Relaxed structures from a DFT study of a vacancy of Se in free-standing monolayer SnSe (puckered)

They can include metastable forms and reference structures, such as a clean host or a free molecule. Learned potentials proposed many of the starting structures, and made any amorphous part.

A slab (Se49Sn50, charge -1, net moment 1 μB), relaxed in HSE06:
99
Lattice="20.9809 0 0 0 22.5508 0 0 0 19" pbc="T T F"
Sn 0.009 18.045 7.944
Sn 16.806 0.039 7.973
Se 2.142 20.678 7.985
Sn 4.254 0.012 8.052
Sn 8.423 0.012 8.094
Sn 0.062 0.071 8.097
Sn 12.603 0.062 8.069
Se 18.882 2.736 8.103
Sn 0.097 4.455 8.088
Sn 12.579 4.573 8.117
Sn 16.782 4.626 8.07
Sn 0.027 9.048 8.137
Sn 16.796 9.084 8.101
Sn 16.785 13.541 8.071
Sn 0.025 13.561 8.079
Sn 4.219 13.578 8.108
Sn 8.388 13.597 8.139
Sn 12.578 13.584 8.11
Sn 4.21 18.12 8.076
Sn 8.426 18.082 8.076
Sn 12.623 18.054 8.057
Sn 16.82 18.109 8.064
Se 18.891 20.717 8.102
Se 14.699 2.717 8.226
Sn 8.343 4.551 8.195
Sn 4.195 9.032 8.183
Sn 8.348 9.021 8.172
Sn 12.562 9.069 8.155
Se 2.118 16.204 8.206
Se 6.312 16.219 8.247
Se 10.551 16.166 8.24
Se 18.88 16.187 8.191
Se 6.368 20.653 8.202
Se 10.53 20.717 8.247
Se 14.704 20.733 8.211
Se 10.484 2.7 8.296
Sn 4.052 4.377 8.34
Se 10.463 7.167 8.349
Se 14.681 7.209 8.301
Se 18.895 7.206 8.288
Se 2.125 11.698 8.298
Se 6.307 11.702 8.333
Se 10.484 11.705 8.306
Se 14.684 11.673 8.276
Se 18.906 11.685 8.268
Se 14.738 16.21 8.25
Se 6.253 2.651 8.371
Se 6.263 7.132 8.386
Se 2.119 7.178 8.38
Se 1.971 2.479 8.664
Se 16.854 0.433 10.636
Se 20.968 18.472 10.588
Sn 1.976 20.488 10.629
Se 4.288 0.16 10.719
Se 12.632 0.435 10.725
Sn 19.051 2.211 10.699
Se 16.818 4.903 10.744
Se 20.927 4.923 10.74
Se 0.011 13.979 10.729
Se 16.811 13.957 10.726
Se 8.471 18.399 10.719
Se 4.14 18.521 10.729
Se 12.656 18.463 10.714
Se 16.856 18.523 10.732
Sn 18.956 20.419 10.738
Se 8.437 0.377 10.76
Se 12.609 4.922 10.786
Se 0.01 9.467 10.792
Se 4.201 9.461 10.838
Se 8.392 9.458 10.822
Se 12.581 9.458 10.809
Se 16.788 9.465 10.759
Se 4.198 14.009 10.759
Se 8.391 14.019 10.79
Se 12.621 13.965 10.762
Sn 1.006 1.128 10.874
Sn 10.509 2.28 10.949
Sn 14.752 2.3 10.879
Se 4.174 4.899 10.949
Se 8.383 4.894 10.856
Sn 18.907 6.798 10.949
Sn 14.685 11.341 10.941
Sn 18.883 11.333 10.938
Sn 14.704 15.828 10.912
Sn 2.101 15.885 10.879
Sn 6.285 15.925 10.915
Sn 10.478 15.903 10.917
Sn 18.898 15.856 10.862
Sn 10.503 20.283 10.912
Sn 6.183 20.441 10.896
Sn 14.733 20.369 10.878
Sn 6.233 2.117 11.007
Sn 2.061 6.748 11.038
Sn 10.479 6.77 11.007
Sn 14.73 6.785 10.956
Sn 2.103 11.34 10.965
Sn 6.298 11.334 10.995
Sn 10.488 11.34 10.969
Sn 6.248 6.752 11.056

A slab (Se49Sn50, charge -2), relaxed in HSE06:
99
Lattice="20.9809 0 0 0 22.5508 0 0 0 19" pbc="T T F"
Sn 0.001 18.102 7.95
Sn 16.791 0.049 7.998
Sn 12.6 0.061 8.035
Sn 16.799 9.058 8.029
Sn 12.57 13.54 7.977
Sn 16.794 13.519 7.979
Sn 0.022 13.574 8.023
Sn 4.195 13.6 8.047
Sn 8.356 13.591 8.024
Sn 8.43 18.027 7.971
Sn 12.622 18.017 7.965
Sn 4.2 18.134 8.049
Sn 16.813 18.108 8.006
Se 2.171 20.642 8.035
Sn 12.586 4.57 8.091
Sn 16.81 4.598 8.063
Sn 0.028 9.005 8.105
Sn 8.311 9.002 8.103
Sn 12.538 9.073 8.05
Se 14.708 11.627 8.149
Se 10.576 16.099 8.112
Se 6.344 16.178 8.132
Se 14.737 16.189 8.143
Se 18.87 16.198 8.112
Se 14.676 20.726 8.148
Se 18.853 20.697 8.078
Sn 4.246 22.515 8.086
Sn 8.421 22.543 8.075
Sn 0.03 0.025 8.192
Se 14.696 2.712 8.229
Se 18.868 2.694 8.245
Sn 0.1 4.339 8.168
Sn 8.315 4.539 8.197
Se 14.666 7.224 8.207
Sn 4.161 9.002 8.159
Se 2.112 11.706 8.239
Se 6.256 11.702 8.24
Se 10.479 11.676 8.158
Se 18.92 11.679 8.188
Se 2.09 16.233 8.152
Se 6.408 20.608 8.169
Se 10.534 20.718 8.189
Se 10.473 2.71 8.271
Se 10.423 7.155 8.281
Se 18.91 7.171 8.264
Se 6.228 2.625 8.406
Sn 3.973 4.268 8.43
Se 2.105 7.137 8.389
Se 6.228 7.109 8.359
Se 1.933 2.365 8.872
Se 12.638 13.898 10.625
Se 16.806 13.94 10.626
Se 8.53 18.307 10.612
Se 12.651 18.418 10.617
Se 20.925 18.47 10.589
Se 4.357 0.038 10.748
Se 8.464 0.361 10.743
Se 12.617 0.423 10.695
Se 16.797 0.365 10.653
Se 12.59 4.957 10.745
Se 16.748 4.982 10.716
Se 0.006 9.479 10.749
Se 8.366 9.489 10.736
Se 12.556 9.476 10.693
Se 16.792 9.46 10.678
Se 4.178 14.043 10.69
Se 8.407 13.96 10.662
Se 20.977 13.996 10.668
Se 4.269 18.373 10.692
Se 16.815 18.492 10.676
Sn 18.939 20.403 10.713
Sn 1.904 20.671 10.706
Se 8.372 4.904 10.849
Se 20.898 4.905 10.798
Se 4.184 9.478 10.801
Sn 14.666 11.34 10.818
Sn 10.456 11.398 10.83
Sn 10.465 15.837 10.792
Sn 14.699 15.789 10.799
Sn 2.086 15.921 10.818
Sn 18.895 15.885 10.779
Sn 6.238 15.999 10.818
Sn 10.522 20.219 10.839
Sn 14.729 20.355 10.812
Sn 10.516 2.279 10.917
Sn 14.762 2.259 10.877
Sn 18.987 2.29 10.91
Sn 10.473 6.793 10.942
Sn 18.876 6.801 10.93
Sn 14.695 6.859 10.874
Sn 18.875 11.337 10.855
Sn 2.09 11.357 10.903
Sn 6.284 11.368 10.903
Sn 6.218 20.346 10.864
Sn 0.735 0.994 10.995
Sn 6.25 2.051 11.027
Se 4.172 4.907 11.006
Sn 6.242 6.764 11.03
Sn 2.035 6.732 11.05

A slab (Se49Sn50, charge -2), relaxed in HSE06:
99
Lattice="20.9809 0 0 0 22.5508 0 0 0 19" pbc="T T F"
Sn 0.045 3.991 7.818
Sn 16.731 4.635 7.928
Sn 16.783 13.536 7.919
Sn 20.977 13.6 7.95
Sn 12.615 17.995 7.943
Sn 20.934 18.149 7.902
Sn 16.843 18.25 7.921
Sn 4.244 22.364 7.917
Sn 16.783 22.509 7.895
Sn 8.384 0.051 8.047
Sn 12.557 0.109 7.991
Se 1.18 1.413 8.001
Sn 12.531 4.611 8.031
Sn 0.069 9.007 7.975
Sn 16.839 8.986 7.951
Sn 12.52 9.116 8.025
Sn 12.631 13.496 7.983
Sn 4.182 13.636 8.001
Sn 8.347 13.631 8.033
Sn 8.462 17.911 7.966
Sn 4.115 18.205 7.971
Se 18.774 20.626 8.049
Se 14.629 2.757 8.149
Se 18.979 7.114 8.07
Se 14.674 7.213 8.146
Sn 4.173 9.053 8.096
Sn 8.315 9.085 8.079
Se 14.762 11.603 8.142
Se 18.897 11.703 8.106
Se 6.476 16.019 8.148
Se 14.678 16.191 8.103
Se 2.048 16.267 8.109
Se 18.851 16.266 8.084
Se 2.334 20.403 8.106
Se 6.431 20.585 8.138
Se 14.597 20.714 8.128
Se 10.416 2.745 8.229
Se 18.686 2.681 8.156
Sn 8.252 4.643 8.181
Se 10.564 11.628 8.156
Se 2.092 11.743 8.165
Se 6.239 11.75 8.229
Se 10.581 16.055 8.175
Se 10.476 20.789 8.163
Se 2.148 7.179 8.277
Se 10.408 7.222 8.267
Se 6.144 2.766 8.404
Se 6.246 7.178 8.363
Sn 3.793 4.173 8.739
Sn 20.978 0.289 10.114
Sn 2.276 2.127 10.403
Se 0.126 4.689 10.441
Se 4.29 0.189 10.585
Se 16.739 0.397 10.557
Se 16.776 4.987 10.587
Se 16.886 9.342 10.613
Se 20.975 9.498 10.624
Se 16.798 13.969 10.569
Se 20.942 14.003 10.6
Se 4.382 18.236 10.638
Se 8.509 18.355 10.624
Se 12.583 18.448 10.601
Se 16.73 18.464 10.61
Se 20.9 18.497 10.566
Se 8.413 0.417 10.715
Se 12.587 0.47 10.652
Se 12.569 4.986 10.69
Sn 19.016 6.625 10.698
Se 12.643 9.422 10.676
Se 4.147 9.501 10.748
Se 8.371 9.565 10.718
Se 8.505 13.823 10.698
Se 12.686 13.845 10.653
Se 4.132 14.046 10.653
Sn 14.713 15.828 10.742
Sn 18.849 15.874 10.741
Sn 18.829 20.351 10.675
Sn 1.877 20.521 10.738
Sn 18.86 2.247 10.809
Sn 14.717 2.314 10.792
Se 8.367 4.973 10.835
Sn 14.701 6.894 10.807
Sn 14.747 11.222 10.803
Sn 18.886 11.32 10.767
Sn 2.057 11.381 10.828
Sn 10.485 11.446 10.818
Sn 10.549 15.684 10.84
Sn 2.047 15.923 10.768
Sn 6.218 15.954 10.806
Sn 6.35 20.169 10.8
Sn 10.515 20.299 10.808
Sn 14.648 20.347 10.783
Sn 10.487 2.348 10.871
Sn 2.003 6.785 10.935
Sn 10.481 6.837 10.925
Sn 6.27 11.404 10.888
Sn 6.265 2.136 10.993
Sn 6.324 6.978 11.041
Se 4.247 5.181 11.182

A slab (Se49Sn50, charge +2), relaxed in rev-vdW-DF2:
99
Lattice="21.3365 0 0 0 21.9672 0 0 0 19" pbc="T T F"
Sn 0 4.519 8.047
Sn 8.547 4.486 8.039
Sn 12.789 4.486 8.04
Sn 0 8.895 8.043
Sn 4.231 8.893 8.038
Sn 17.106 8.894 8.038
Sn 4.263 13.278 8.046
Sn 17.075 13.279 8.045
Sn 4.26 0.149 8.063
Sn 8.531 0.089 8.057
Sn 12.805 0.089 8.057
Sn 17.077 0.149 8.066
Sn 4.253 4.46 8.1
Sn 17.082 4.461 8.1
Sn 8.514 8.854 8.052
Sn 12.823 8.854 8.051
Se 10.67 11.285 8.138
Sn 0 13.275 8.051
Sn 8.522 13.282 8.057
Sn 12.817 13.283 8.057
Sn 0.001 17.675 8.062
Sn 4.243 17.693 8.091
Sn 8.541 17.711 8.059
Sn 12.796 17.711 8.059
Sn 17.095 17.694 8.091
Se 1.992 2.439 8.201
Se 19.345 2.438 8.202
Se 10.668 2.547 8.207
Se 6.389 2.561 8.209
Se 14.947 2.562 8.21
Se 2.139 6.95 8.205
Se 6.329 6.866 8.161
Se 15.007 6.867 8.161
Se 10.668 6.952 8.175
Se 19.196 6.95 8.203
Se 2.133 11.334 8.186
Se 19.204 11.334 8.186
Se 6.425 11.351 8.181
Se 14.913 11.352 8.182
Se 2.14 15.74 8.211
Se 19.198 15.741 8.211
Se 6.356 15.77 8.183
Se 10.668 15.776 8.202
Se 14.981 15.771 8.184
Se 6.369 20.149 8.226
Se 10.668 20.114 8.203
Se 14.968 20.149 8.227
Se 1.959 20.327 8.248
Se 19.378 20.326 8.251
Sn 0 0.175 9.145
Se 8.545 0.346 10.78
Se 12.792 0.346 10.78
Se 4.276 0.422 10.791
Se 17.06 0.423 10.793
Se 4.137 4.616 10.833
Se 17.201 4.618 10.833
Se 0 4.813 10.771
Se 8.53 4.779 10.762
Se 12.807 4.78 10.762
Se 0.001 9.136 10.771
Se 8.495 9.09 10.783
Se 12.845 9.088 10.782
Se 4.278 9.161 10.757
Se 17.06 9.162 10.757
Sn 10.671 11.05 10.835
Se 0.001 13.531 10.774
Se 4.288 13.516 10.773
Se 8.547 13.545 10.781
Se 12.792 13.545 10.781
Se 17.05 13.517 10.773
Se 0.001 17.892 10.794
Se 8.509 17.938 10.786
Se 12.828 17.937 10.786
Se 4.179 18.007 10.816
Se 17.158 18.007 10.816
Sn 6.442 2.304 10.937
Sn 10.668 2.287 10.92
Sn 14.894 2.305 10.939
Sn 2.284 2.467 10.919
Sn 19.052 2.467 10.92
Sn 6.474 6.739 10.864
Sn 10.667 6.701 10.909
Sn 14.861 6.742 10.865
Sn 2.081 6.757 10.929
Sn 19.254 6.756 10.927
Sn 2.148 11.096 10.906
Sn 6.355 11.112 10.905
Sn 14.984 11.113 10.906
Sn 19.191 11.096 10.906
Sn 2.119 15.459 10.929
Sn 6.419 15.461 10.895
Sn 10.669 15.527 10.917
Sn 14.92 15.462 10.896
Sn 19.218 15.459 10.929
Sn 6.422 19.922 10.939
Sn 10.668 19.858 10.928
Sn 14.914 19.922 10.939
Sn 2.119 19.859 10.96
Sn 19.218 19.858 10.962

A slab (Se49Sn50, charge +1, net moment 1 μB), relaxed in r2SCAN+rVV10:
99
Lattice="20.8404 0 0 0 22.4615 0 0 0 19" pbc="T T F"
Sn 0 4.569 7.942
Sn 4.167 0.069 8.022
Sn 16.674 0.069 8.021
Sn 4.181 4.526 8.013
Sn 8.357 4.536 8.038
Sn 12.484 4.537 8.037
Sn 16.661 4.526 8.012
Sn 4.169 9.047 8.046
Sn 16.671 9.048 8.045
Sn 0.001 9.052 8.034
Sn 0 17.963 8.04
Sn 8.336 0.002 8.051
Sn 12.505 0.002 8.05
Sn 8.324 9.017 8.112
Sn 12.516 9.018 8.112
Sn 0 13.51 8.069
Sn 4.176 13.516 8.089
Sn 8.346 13.513 8.136
Sn 12.494 13.513 8.136
Sn 16.665 13.516 8.088
Sn 4.158 18.013 8.125
Sn 8.333 18.019 8.108
Sn 12.507 18.018 8.107
Sn 16.682 18.012 8.122
Se 2.048 2.653 8.156
Se 18.793 2.652 8.156
Se 6.27 2.673 8.276
Se 10.421 2.666 8.328
Se 14.571 2.675 8.275
Se 6.21 7.107 8.313
Se 14.63 7.108 8.312
Se 2.103 7.178 8.271
Se 10.42 7.17 8.332
Se 18.737 7.179 8.27
Se 2.086 11.639 8.329
Se 18.754 11.64 8.328
Se 2.094 16.121 8.344
Se 18.746 16.121 8.342
Se 10.421 20.593 8.343
Se 14.621 20.642 8.349
Se 2.021 20.704 8.25
Se 18.819 20.705 8.251
Se 10.42 11.581 8.372
Se 6.278 11.656 8.361
Se 14.561 11.657 8.36
Se 6.236 16.139 8.361
Se 14.605 16.138 8.361
Se 10.42 16.171 8.39
Se 6.221 20.642 8.35
Sn 0 0.017 8.865
Se 0 4.974 10.622
Se 8.347 0.403 10.716
Se 12.495 0.403 10.715
Se 4.154 0.524 10.69
Se 16.688 0.524 10.689
Se 4.05 4.774 10.726
Se 16.79 4.776 10.725
Se 8.332 4.924 10.718
Se 12.51 4.923 10.718
Se 0 9.373 10.713
Se 4.169 9.409 10.721
Se 16.672 9.409 10.72
Se 0 13.878 10.74
Se 0 18.368 10.708
Sn 2.218 2.502 10.818
Sn 18.623 2.502 10.817
Se 8.294 9.334 10.797
Se 12.546 9.335 10.797
Se 4.167 13.871 10.763
Se 8.345 13.896 10.803
Se 12.494 13.894 10.804
Se 16.674 13.871 10.763
Se 4.109 18.427 10.791
Se 8.306 18.403 10.779
Se 12.535 18.402 10.778
Se 16.73 18.425 10.788
Sn 2.056 6.821 10.938
Sn 18.784 6.822 10.936
Sn 2.001 20.31 10.92
Sn 18.838 20.308 10.92
Sn 6.302 2.305 10.953
Sn 10.421 2.258 10.995
Sn 14.54 2.304 10.951
Sn 6.272 6.764 10.96
Sn 10.421 6.789 11.002
Sn 14.569 6.764 10.959
Sn 10.42 11.2 11.03
Sn 2.082 11.267 10.997
Sn 6.229 11.272 11.028
Sn 14.611 11.272 11.028
Sn 18.758 11.267 10.996
Sn 2.08 15.746 11.017
Sn 18.761 15.747 11.015
Sn 6.241 15.76 11.029
Sn 14.599 15.759 11.029
Sn 6.231 20.266 11.022
Sn 10.42 20.252 11.022
Sn 14.61 20.265 11.021
Sn 10.42 15.772 11.058

A slab (Se49Sn50, charge +1, net moment 1 μB), relaxed in rev-vdW-DF2:
99
Lattice="21.3365 0 0 0 21.9672 0 0 0 19" pbc="T T F"
Sn 4.265 0.11 8.047
Sn 17.06 0.108 8.045
Sn 21.332 4.502 8.019
Sn 8.529 0.079 8.096
Sn 12.794 0.078 8.095
Se 2.086 2.512 8.124
Se 19.24 2.512 8.121
Sn 4.26 4.471 8.081
Sn 8.539 4.486 8.089
Sn 12.786 4.485 8.089
Sn 17.064 4.472 8.077
Sn 4.245 8.889 8.097
Sn 8.525 8.872 8.134
Sn 12.801 8.873 8.134
Sn 17.081 8.889 8.098
Sn 21.331 8.892 8.08
Sn 4.264 13.271 8.112
Sn 17.062 13.272 8.111
Sn 21.331 13.27 8.105
Sn 21.332 17.647 8.055
Sn 4.244 17.683 8.137
Sn 8.534 17.678 8.126
Sn 12.79 17.678 8.125
Sn 17.081 17.682 8.135
Se 10.663 2.549 8.231
Se 14.928 2.549 8.2
Se 6.399 2.55 8.201
Se 2.137 6.948 8.199
Se 6.358 6.899 8.221
Se 10.663 6.947 8.23
Se 14.968 6.899 8.22
Se 19.189 6.948 8.201
Se 2.129 11.33 8.225
Se 6.414 11.34 8.247
Se 14.912 11.341 8.247
Se 19.196 11.329 8.224
Sn 8.516 13.279 8.152
Sn 12.809 13.279 8.151
Se 2.139 15.724 8.227
Se 6.37 15.74 8.248
Se 14.954 15.74 8.247
Se 19.187 15.725 8.228
Se 6.382 20.129 8.238
Se 10.662 20.099 8.237
Se 14.943 20.129 8.238
Se 2.056 20.193 8.177
Se 19.271 20.193 8.174
Se 10.662 11.291 8.25
Se 10.663 15.748 8.266
Sn 21.331 0.094 8.762
Se 21.331 4.776 10.74
Se 8.539 0.341 10.811
Se 12.787 0.341 10.81
Se 4.256 0.399 10.766
Se 17.071 0.399 10.764
Sn 2.228 2.396 10.824
Sn 19.099 2.394 10.821
Se 4.149 4.624 10.824
Se 17.176 4.623 10.821
Se 8.519 4.754 10.811
Se 12.808 4.753 10.811
Se 4.261 9.143 10.814
Se 17.064 9.143 10.815
Se 21.331 9.125 10.802
Se 4.262 13.521 10.833
Se 17.063 13.522 10.831
Se 21.331 13.529 10.819
Se 8.506 17.932 10.844
Se 12.819 17.932 10.844
Se 21.332 17.907 10.772
Sn 6.419 2.291 10.92
Sn 10.663 2.274 10.944
Sn 14.907 2.29 10.92
Sn 2.09 6.71 10.914
Sn 6.427 6.69 10.916
Sn 10.664 6.683 10.949
Sn 14.905 6.685 10.915
Sn 19.237 6.71 10.916
Se 8.496 9.09 10.861
Se 12.829 9.092 10.86
Sn 2.131 11.081 10.942
Sn 19.194 11.082 10.941
Se 8.529 13.539 10.866
Se 12.795 13.538 10.865
Sn 2.118 15.472 10.946
Sn 19.207 15.472 10.947
Se 4.193 17.983 10.854
Se 17.13 17.983 10.851
Sn 2.061 19.913 10.886
Sn 19.265 19.914 10.883
Sn 10.665 11.046 10.951
Sn 6.364 11.086 10.964
Sn 14.96 11.086 10.964
Sn 6.38 15.479 10.961
Sn 10.661 15.484 10.981
Sn 14.944 15.48 10.959
Sn 6.391 19.881 10.953
Sn 10.662 19.858 10.958
Sn 14.933 19.88 10.953

A slab (Se49Sn50), relaxed in r2SCAN+rVV10:
99
Lattice="20.8404 0 0 0 22.4615 0 0 0 19" pbc="T T F"
Sn 4.233 22.413 7.891
Sn 0.034 4.519 8.022
Sn 20.812 17.956 8.011
Se 2.144 20.514 7.986
Sn 8.346 0.015 8.078
Sn 12.514 0.017 8.104
Sn 16.718 0.07 8.098
Sn 4.142 4.516 8.076
Sn 8.312 4.51 8.089
Sn 16.673 4.53 8.13
Sn 12.47 4.557 8.121
Sn 0.007 9.028 8.121
Sn 4.181 9.034 8.108
Sn 4.174 13.514 8.115
Sn 20.836 13.507 8.117
Sn 4.2 17.962 8.086
Sn 8.378 17.959 8.102
Sn 0.204 0.067 8.183
Se 2.079 2.643 8.208
Sn 8.318 9.037 8.154
Sn 12.501 9.002 8.209
Sn 16.696 9.015 8.159
Sn 8.37 13.517 8.188
Sn 12.538 13.494 8.188
Sn 16.668 13.504 8.167
Sn 12.537 18.028 8.164
Sn 16.704 18.059 8.185
Se 6.227 2.64 8.271
Se 18.797 2.628 8.286
Se 2.099 7.176 8.34
Se 2.079 16.123 8.307
Se 6.309 16.057 8.343
Se 6.282 20.582 8.301
Se 10.412 2.665 8.361
Se 14.557 2.701 8.357
Se 14.638 7.085 8.4
Se 6.253 7.161 8.384
Se 10.4 7.159 8.404
Se 18.756 7.151 8.381
Se 2.082 11.641 8.368
Se 10.492 11.592 8.423
Se 14.587 11.616 8.448
Se 18.746 11.638 8.391
Se 6.278 11.667 8.39
Se 10.47 16.134 8.418
Se 18.722 16.104 8.361
Se 14.634 16.188 8.43
Se 10.426 20.611 8.359
Se 14.621 20.645 8.402
Se 18.829 20.729 8.366
Se 4.065 0.334 10.558
Sn 1.975 20.443 10.644
Se 8.279 0.412 10.736
Sn 1.588 1.594 10.666
Se 4.138 4.841 10.742
Se 0.05 4.891 10.697
Se 4.151 18.35 10.737
Se 0.004 18.393 10.657
Se 12.462 0.402 10.763
Se 16.641 0.517 10.764
Se 8.28 4.849 10.762
Se 16.789 4.764 10.841
Se 12.466 4.931 10.802
Se 0.009 9.39 10.79
Se 4.177 9.412 10.776
Se 8.331 9.414 10.824
Se 16.692 9.389 10.826
Se 0.007 13.897 10.775
Se 4.158 13.912 10.776
Se 8.374 13.875 10.848
Se 12.537 13.913 10.848
Se 16.682 13.892 10.833
Se 8.326 18.374 10.762
Se 12.517 18.419 10.829
Sn 6.116 2.255 10.926
Sn 18.577 2.499 10.934
Se 12.555 9.299 10.889
Se 16.733 18.455 10.86
Sn 10.344 2.258 11.023
Sn 14.499 2.299 11.02
Sn 2.102 6.743 11.003
Sn 6.178 6.705 11.043
Sn 18.861 6.74 11.038
Sn 14.516 6.784 11.044
Sn 2.092 11.27 11.035
Sn 2.085 15.8 10.989
Sn 6.23 15.798 11.018
Sn 18.778 15.771 11.031
Sn 6.203 20.203 10.98
Sn 10.397 20.261 11.031
Sn 18.843 20.3 10.986
Sn 10.328 6.749 11.062
Sn 10.422 11.235 11.082
Sn 14.619 11.232 11.109
Sn 6.242 11.287 11.057
Sn 18.775 11.264 11.059
Sn 10.437 15.758 11.087
Sn 14.617 15.776 11.09
Sn 14.596 20.289 11.069

A slab (Se49Sn50), relaxed in rev-vdW-DF2:
99
Lattice="21.3365 0 0 0 21.9672 0 0 0 19" pbc="T T F"
Sn 4.258 0.063 8.033
Sn 17.078 0.062 8.033
Sn 0 4.512 7.986
Sn 8.534 0.084 8.13
Sn 12.803 0.084 8.131
Se 2.133 2.556 8.081
Se 19.205 2.555 8.08
Sn 4.296 4.498 8.097
Sn 8.541 4.477 8.138
Sn 12.796 4.477 8.138
Sn 17.04 4.497 8.096
Sn 0 8.888 8.123
Sn 0 13.266 8.139
Sn -0.001 17.642 8.065
Sn 0 0.248 8.217
Se 6.401 2.542 8.197
Se 10.668 2.531 8.239
Se 14.935 2.542 8.198
Se 2.133 6.937 8.202
Se 19.203 6.937 8.202
Sn 4.278 8.882 8.152
Sn 8.546 8.876 8.176
Sn 12.791 8.876 8.176
Sn 17.059 8.881 8.151
Sn 4.271 13.269 8.158
Sn 8.529 13.284 8.196
Sn 12.808 13.284 8.196
Sn 17.065 13.268 8.158
Se 2.142 15.711 8.233
Se 19.194 15.711 8.233
Sn 4.242 17.688 8.152
Sn 8.532 17.675 8.176
Sn 12.805 17.675 8.176
Sn 17.094 17.688 8.152
Se 6.393 20.108 8.236
Se 14.942 20.107 8.237
Se 2.085 20.16 8.178
Se 19.252 20.161 8.18
Se 6.406 6.932 8.269
Se 10.668 6.922 8.278
Se 14.931 6.931 8.269
Se 2.139 11.326 8.253
Se 6.409 11.322 8.281
Se 14.928 11.321 8.281
Se 19.198 11.326 8.253
Se 10.669 11.351 8.3
Se 10.668 15.729 8.297
Se 6.371 15.752 8.284
Se 14.965 15.752 8.285
Se 10.668 20.112 8.254
Se 4.187 0.358 10.737
Se 17.149 0.358 10.737
Sn 1.798 2.021 10.696
Sn 19.533 2.025 10.696
Se 0 4.655 10.715
Se 8.515 0.351 10.837
Se 12.821 0.351 10.837
Se 4.239 4.688 10.807
Se 17.099 4.686 10.807
Se 0 9.119 10.837
Se 0 13.518 10.849
Se 0 17.901 10.768
Sn 6.335 2.277 10.908
Sn 15.001 2.276 10.908
Se 8.523 4.707 10.853
Se 12.814 4.707 10.853
Sn 2.123 6.624 10.903
Sn 19.213 6.623 10.903
Se 4.254 9.103 10.867
Se 8.539 9.125 10.884
Se 12.797 9.124 10.884
Se 17.083 9.103 10.867
Se 4.263 13.526 10.87
Se 8.517 13.548 10.907
Se 12.819 13.548 10.906
Se 17.073 13.526 10.87
Se 8.511 17.948 10.886
Se 12.825 17.948 10.886
Se 4.191 17.978 10.873
Se 17.145 17.978 10.873
Sn 2.092 19.911 10.863
Sn 19.244 19.911 10.865
Sn 10.668 2.277 10.954
Sn 6.355 6.619 10.983
Sn 10.669 6.641 10.987
Sn 14.982 6.618 10.983
Sn 14.943 11.05 10.991
Sn 2.127 11.056 10.966
Sn 6.394 11.051 10.991
Sn 10.669 11.05 11.014
Sn 19.21 11.056 10.966
Sn 2.118 15.473 10.951
Sn 6.379 15.478 10.993
Sn 10.668 15.478 11.006
Sn 14.957 15.478 10.993
Sn 19.218 15.473 10.951
Sn 6.375 19.898 10.953
Sn 10.668 19.881 10.973
Sn 14.961 19.898 10.953

A slab (Se49Sn50, charge -1, net moment 1 μB), relaxed in rev-vdW-DF2:
99
Lattice="21.3365 0 0 0 21.9672 0 0 0 19" pbc="T T F"
Sn 17.055 0.078 8.012
Sn 21.33 17.612 7.978
Se 2.166 20.078 7.966
Sn 0.031 0.088 8.135
Sn 4.281 0.078 8.058
Sn 8.531 0.07 8.136
Sn 12.793 0.101 8.108
Se 19.208 2.567 8.059
Sn 0.047 4.419 8.087
Sn 12.789 4.486 8.145
Sn 17.066 4.512 8.106
Sn 17.066 8.879 8.119
Sn 0.007 13.247 8.107
Sn 17.053 13.234 8.114
Sn 4.273 13.25 8.131
Sn 12.778 13.273 8.134
Se 19.193 15.695 8.143
Sn 12.801 17.642 8.115
Sn 4.263 17.673 8.098
Sn 8.533 17.664 8.108
Sn 17.086 17.678 8.093
Se 19.197 20.109 8.071
Se 10.666 2.546 8.239
Se 14.936 2.552 8.179
Sn 8.504 4.479 8.198
Se 14.938 6.931 8.238
Se 19.204 6.931 8.232
Sn 0.002 8.843 8.158
Sn 4.26 8.839 8.196
Sn 8.494 8.833 8.187
Sn 12.779 8.875 8.184
Se 2.148 11.312 8.232
Se 10.67 11.316 8.244
Se 14.921 11.305 8.224
Se 19.212 11.311 8.208
Sn 8.517 13.275 8.171
Se 2.138 15.703 8.155
Se 6.414 15.713 8.187
Se 10.692 15.695 8.204
Se 14.966 15.731 8.201
Se 6.429 20.081 8.171
Se 10.679 20.115 8.193
Se 14.937 20.116 8.163
Se 6.378 2.529 8.271
Sn 4.16 4.353 8.306
Se 2.146 6.914 8.287
Se 6.369 6.876 8.313
Se 10.646 6.91 8.276
Se 6.4 11.31 8.261
Se 2.032 2.403 8.54
Sn 1.966 20.036 10.646
Se 17.11 0.343 10.721
Sn 19.385 2.157 10.706
Se 21.32 17.918 10.676
Se 4.297 0.187 10.765
Se 8.552 0.318 10.846
Se 12.822 0.338 10.814
Se 17.12 4.672 10.823
Se 21.282 4.711 10.793
Se 17.06 9.139 10.825
Se 0 13.532 10.809
Se 12.819 13.537 10.835
Se 17.082 13.532 10.818
Se 4.258 13.556 10.833
Se 4.22 17.939 10.798
Se 8.567 17.881 10.804
Se 12.84 17.925 10.82
Se 17.14 17.971 10.812
Sn 19.265 19.922 10.751
Sn 1.139 1.259 10.895
Sn 10.662 2.267 10.947
Sn 14.975 2.269 10.886
Se 8.528 4.698 10.907
Se 12.82 4.725 10.859
Sn 14.993 6.632 10.944
Sn 19.229 6.639 10.945
Se 0.001 9.138 10.864
Se 4.261 9.126 10.902
Se 8.534 9.137 10.885
Se 12.799 9.128 10.885
Sn 2.124 11.073 10.948
Sn 14.923 11.072 10.94
Sn 19.191 11.066 10.925
Se 8.522 13.556 10.867
Sn 2.121 15.498 10.876
Sn 10.626 15.503 10.926
Sn 14.935 15.469 10.91
Sn 19.207 15.486 10.863
Sn 6.345 15.563 10.905
Sn 10.655 19.829 10.907
Sn 6.278 19.926 10.904
Sn 14.966 19.887 10.879
Sn 6.323 2.173 10.968
Se 4.249 4.69 10.975
Sn 2.099 6.599 10.993
Sn 6.332 6.605 11.034
Sn 10.653 6.642 10.985
Sn 6.393 11.068 10.973
Sn 10.655 11.081 10.959
